Relaxed crystal structures

Sr2MnSi2O7 (P-421m), relaxed in r2SCAN+U+rVV10:
{"group": "P-42_1m", "cell": {"a": 8.116, "c": 5.13}, "sites": [["Sr", "4e", 0.166, 0.666, 0.4937], ["Mn", "2a", 0, 0, 0], ["Si", "4e", 0.363, 0.863, 0.0615], ["O", "2c", 0, 0.5, 0.8336], ["O", "4e", 0.36, 0.86, 0.7495], ["O", "8f", 0.0783, 0.1956, 0.7901]]}

Mn5O8 (C2/m), relaxed in r2SCAN+U+rVV10:
{"group": "C2/m", "cell": {"a": 10.324, "b": 5.715, "c": 4.863, "beta": 109.48}, "sites": [["Mn", "2a", 0, 0, 0], ["Mn", "4h", 0, 0.2596, 0.5], ["Mn", "4i", 0.2806, 0, 0.8426], ["O", "4i", 0.1034, 0, 0.4086], ["O", "4i", 0.3936, 0, 0.5627], ["O", "8j", 0.1098, 0.2256, 0.8954]]}

MnO2 (I4/m), relaxed in r2SCAN+U+rVV10:
{"group": "I4/m", "cell": {"a": 9.68, "c": 2.857}, "sites": [["Mn", "8h", 0.1511, 0.3319, 0], ["O", "8h", 0.0427, 0.6623, 0], ["O", "8h", 0.2975, 0.655, 0]]}

MnSiO3 (C2/c), relaxed in r2SCAN+U+rVV10:
{"group": "C2/c", "cell": {"a": 9.834, "b": 9.185, "c": 5.309, "beta": 108.16}, "sites": [["Mn", "4e", 0, 0.1001, 0.25], ["Mn", "4e", 0, 0.7382, 0.25], ["Si", "8f", 0.202, 0.4136, 0.2384], ["O", "8f", 0.1246, 0.0897, 0.6599], ["O", "8f", 0.1262, 0.2606, 0.137], ["O", "8f", 0.1469, 0.475, 0.4814]]}

Sr7Mn4O15 (P21/c), relaxed in r2SCAN+U+rVV10:
{"group": "P2_1/c", "cell": {"a": 6.802, "b": 9.586, "c": 10.329, "beta": 92}, "sites": [["Sr", "2a", 0, 0, 0], ["Sr", "4e", 0.1492, 0.1498, 0.3029], ["Sr", "4e", 0.3232, 0.0028, 0.6681], ["Sr", "4e", 0.4985, 0.686, 0.4662], ["Mn", "4e", 0.0757, 0.6661, 0.926], ["Mn", "4e", 0.2786, 0.6691, 0.7218], ["O", "2c", 0, 0, 0.5], ["O", "4e", 0.0066, 0.6005, 0.753], ["O", "4e", 0.1632, 0.2453, 0.5481], ["O", "4e", 0.1787, 0.6749, 0.3377], ["O", "4e", 0.1831, 0.7251, 0.0832], ["O", "4e", 0.3372, 0.5811, 0.8855], ["O", "4e", 0.3407, 0.5177, 0.6244], ["O", "4e", 0.4753, 0.2471, 0.7871]]}

Sr12Mn6O23 (P-1), relaxed in r2SCAN+U+rVV10:
{"group": "P-1", "cell": {"a": 8.469, "b": 8.647, "c": 8.65, "alpha": 76.68, "beta": 84.4, "gamma": 60.69}, "sites": [["Sr", "2i", 0.099, 0.5828, 0.1307], ["Sr", "2i", 0.0936, 0.0805, 0.6322], ["Sr", "2i", 0.2262, 0.5877, 0.7114], ["Sr", "2i", 0.2392, 0.0811, 0.2022], ["Sr", "2i", 0.4261, 0.24, 0.4617], ["Sr", "2i", 0.4278, 0.75, 0.9633], ["Mn", "1a", 0, 0, 0], ["Mn", "1g", 0, 0.5, 0.5], ["Mn", "2i", 0.3363, 0.6637, 0.3357], ["Mn", "2i", 0.3309, 0.1689, 0.8325], ["O", "1d", 0.5, 0, 0], ["O", "2i", 0.1021, 0.8173, 0.8707], ["O", "2i", 0.105, 0.3156, 0.3708], ["O", "2i", 0.1552, 0.3305, 0.6712], ["O", "2i", 0.1631, 0.8358, 0.1638], ["O", "2i", 0.1704, 0.0803, 0.9174], ["O", "2i", 0.1798, 0.5694, 0.4297], ["O", "2i", 0.2283, 0.3481, 0.9647], ["O", "2i", 0.2439, 0.8332, 0.4755], ["O", "2i", 0.436, 0.9873, 0.7037], ["O", "2i", 0.4503, 0.4726, 0.2173], ["O", "2i", 0.4877, 0.2613, 0.7401]]}
